Relaxed point defects in YFe3Al2 (Cmmm)

Each is one defect in a periodic cell, named by the atoms that it adds and removes. Nearby atoms may have rearranged, and its site needn't be the most stable one. Unless it was free, the lattice is the bulk crystal's, which may come from another functional.

One Y vacancy (Al16Fe24Y7, net moment 55.7 μB), relaxed in r2SCAN:
47
Lattice="5.303 0 8.0801 -5.303 0 8.0801 -5.303 -8.9671 0" pbc="T T T"
Y -2.651 -4.484 0
Al -3.973 -6.738 2.038
Al -1.33 -2.229 2.038
Fe -2.651 -7.55 4.04
Fe -5.303 -5.901 4.05
Y -2.651 -4.484 4.04
Fe 0 -3.066 4.05
Fe -2.651 -1.418 4.04
Y 0 0 4.084
Al -1.33 -6.738 6.042
Al -3.973 -2.229 6.042
Fe -2.594 0 6.038
Fe 2.594 0 6.038
Al -6.627 -6.72 6.087
Al -3.979 -6.72 6.087
Fe -5.303 -4.457 6.061
Fe 0 -4.51 6.061
Al -1.324 -2.247 6.087
Al 1.324 -2.247 6.087
Fe -8.034 -7.599 8.08
Fe -2.572 -7.599 8.08
Fe 0 -5.985 8.08
Fe -5.303 -5.835 8.08
Y -2.651 -4.484 8.08
Fe 0 -3.132 8.08
Fe -5.303 -2.982 8.08
Fe -2.731 -1.368 8.08
Fe 2.731 -1.368 8.08
Y 0 0 8.08
Al -6.627 -6.72 10.073
Al -3.979 -6.72 10.073
Al -1.33 -6.738 10.118
Fe -5.303 -4.457 10.099
Fe 0 -4.51 10.099
Al -3.973 -2.229 10.118
Al -1.324 -2.247 10.073
Al 1.324 -2.247 10.073
Fe -2.594 0 10.122
Fe 2.594 0 10.122
Fe -2.651 -7.55 12.12
Fe -5.303 -5.901 12.11
Y -2.651 -4.484 12.12
Fe 0 -3.066 12.11
Fe -2.651 -1.418 12.12
Y 0 0 12.077
Al -3.973 -6.738 14.122
Al -1.33 -2.229 14.122

One Fe vacancy (Al16Fe23Y8, net moment 53.5 μB), relaxed in r2SCAN:
47
Lattice="5.303 0 8.0801 -5.303 0 8.0801 -5.303 -8.9671 0" pbc="T T T"
Al -3.973 -6.712 1.986
Al -1.325 -2.25 2.012
Y -5.303 -8.955 4.001
Fe -2.651 -7.564 4.04
Fe -5.303 -5.902 4.004
Y -2.651 -4.492 4.04
Fe 0 -3.081 4.049
Fe -2.651 -1.41 4.04
Al -6.634 -6.712 6.048
Al -3.972 -6.712 6.048
Fe -5.303 -4.488 6.049
Fe 0 -4.45 6.042
Fe -7.969 -8.962 6.061
Fe -2.637 -8.962 6.061
Al -1.329 -6.712 6.094
Al -3.978 -2.25 6.068
Al -1.326 -2.234 6.051
Al 1.326 -2.234 6.051
Y 0 -8.919 8.08
Fe -7.866 -7.584 8.08
Fe -2.74 -7.584 8.08
Fe -5.303 -5.892 8.08
Y -2.582 -4.51 8.08
Y 2.582 -4.51 8.08
Fe -5.303 -3.102 8.08
Fe 0 -2.965 8.08
Fe -2.644 -1.406 8.08
Fe 2.644 -1.406 8.08
Y 0 -0.004 8.08
Fe -7.969 -8.962 10.1
Fe -2.637 -8.962 10.1
Al -6.634 -6.712 10.112
Al -3.972 -6.712 10.112
Al -1.329 -6.712 10.066
Fe -5.303 -4.488 10.111
Fe 0 -4.45 10.118
Al -3.978 -2.25 10.092
Al -1.326 -2.234 10.109
Al 1.326 -2.234 10.109
Fe -2.651 -7.564 12.12
Y -2.651 -4.492 12.12
Fe 0 -3.081 12.111
Fe -2.651 -1.41 12.12
Y -5.303 -8.955 12.159
Fe -5.303 -5.902 12.156
Al -1.325 -2.25 14.149
Al -3.973 -6.712 14.174

One Al vacancy (Al15Fe24Y8, net moment 56.8 μB), relaxed in r2SCAN:
47
Lattice="5.303 0 8.0801 -5.303 0 8.0801 -5.303 -8.9671 0" pbc="T T T"
Al -1.326 -2.242 2.02
Fe -2.692 -7.517 4.006
Fe -5.263 -5.934 4.006
Fe -0.006 -3.078 4.05
Fe -2.645 -1.406 4.05
Y -2.648 -4.468 4.068
Y -0.003 -0.016 4.068
Fe -2.66 -8.96 6.047
Fe -5.294 -4.491 6.047
Fe -7.963 -8.96 6.073
Al -6.629 -6.725 6.06
Al -3.977 -6.725 6.083
Al -1.326 -6.725 6.06
Fe 0.009 -4.491 6.073
Al -3.977 -2.242 6.06
Al -1.326 -2.242 6.081
Al 1.326 -2.242 6.06
Y -5.313 -8.959 8.088
Fe -2.637 -7.571 8.089
Fe -7.995 -7.517 8.114
Fe -5.317 -5.88 8.089
Fe 0.04 -5.934 8.114
Y -2.642 -4.492 8.088
Fe -5.309 -3.078 8.07
Fe 0.008 -3.093 8.087
Fe -2.66 -1.391 8.087
Fe 2.658 -1.406 8.07
Fe -7.954 -8.961 10.1
Al -6.689 -6.707 10.1
Al -3.977 -6.725 10.1
Al -1.266 -6.744 10.1
Fe -5.305 -4.48 10.1
Fe -0.001 -4.489 10.1
Al -3.98 -2.251 10.1
Al -1.326 -2.242 10.1
Al 1.329 -2.233 10.1
Fe 2.654 -0.003 10.1
Y -5.313 -8.959 12.113
Fe -2.637 -7.571 12.111
Fe -5.317 -5.88 12.111
Y -2.642 -4.492 12.113
Fe 0.008 -3.093 12.113
Fe -2.66 -1.391 12.113
Al -3.977 -6.725 14.117
Al -1.326 -2.242 14.119
Y -2.648 -4.468 16.132
Y -0.003 -0.016 16.132
